Relaxed crystal structures

Nb2IrZn3 (P63/mmc), relaxed in r2SCAN:
{"group": "P6_3/mmc", "cell": {"a": 4.968, "c": 8.386}, "sites": [["Nb", "4f", "1/3", "2/3", 0.0548], ["Ir", "2a", 0, 0, 0], ["Zn", "6h", 0.8294, 0.6588, 0.25]]}

Nb2IrZn2Ga (Cmcm), relaxed in r2SCAN:
{"group": "Cmcm", "cell": {"a": 4.987, "b": 8.696, "c": 8.299}, "sites": [["Nb", "8f", 0, 0.3349, 0.0667], ["Ir", "4a", 0, 0, 0], ["Ga", "4c", 0, 0.8325, 0.25], ["Zn", "8g", 0.257, 0.0882, 0.25]]}

Nb2IrZn2Ga (C2/m), relaxed in r2SCAN:
{"group": "C2/m", "cell": {"a": 8.741, "b": 4.986, "c": 5.068, "beta": 124.93}, "sites": [["Nb", "4i", 0.3779, 0, 0.1358], ["Ir", "2a", 0, 0, 0], ["Ga", "2c", 0, 0, 0.5], ["Zn", "4f", 0.25, 0.25, 0.5]]}

Nb2V3Ir (P63/mmc), relaxed in r2SCAN:
{"group": "P6_3/mmc", "cell": {"a": 5.01, "c": 8.39}, "sites": [["Nb", "4f", "1/3", "2/3", 0.0559], ["Ir", "2a", 0, 0, 0], ["V", "6h", 0.8285, 0.657, 0.25]]}

Nb2V2IrAl (Cmcm), relaxed in r2SCAN:
{"group": "Cmcm", "cell": {"a": 4.966, "b": 9.031, "c": 8.188}, "sites": [["Nb", "8f", 0, 0.3334, 0.0605], ["Ir", "4a", 0, 0, 0], ["Al", "4c", 0, 0.828, 0.25], ["V", "8g", 0.2553, 0.0836, 0.25]]}

Nb2V3Ir (R-3m), relaxed in r2SCAN:
{"group": "R-3m", "cell": {"a": 5.013, "c": 12.591}, "sites": [["Nb", "6c", 0, 0, 0.3729], ["Ir", "3a", 0, 0, 0], ["V", "9d", 0.5, 0, 0.5]]}
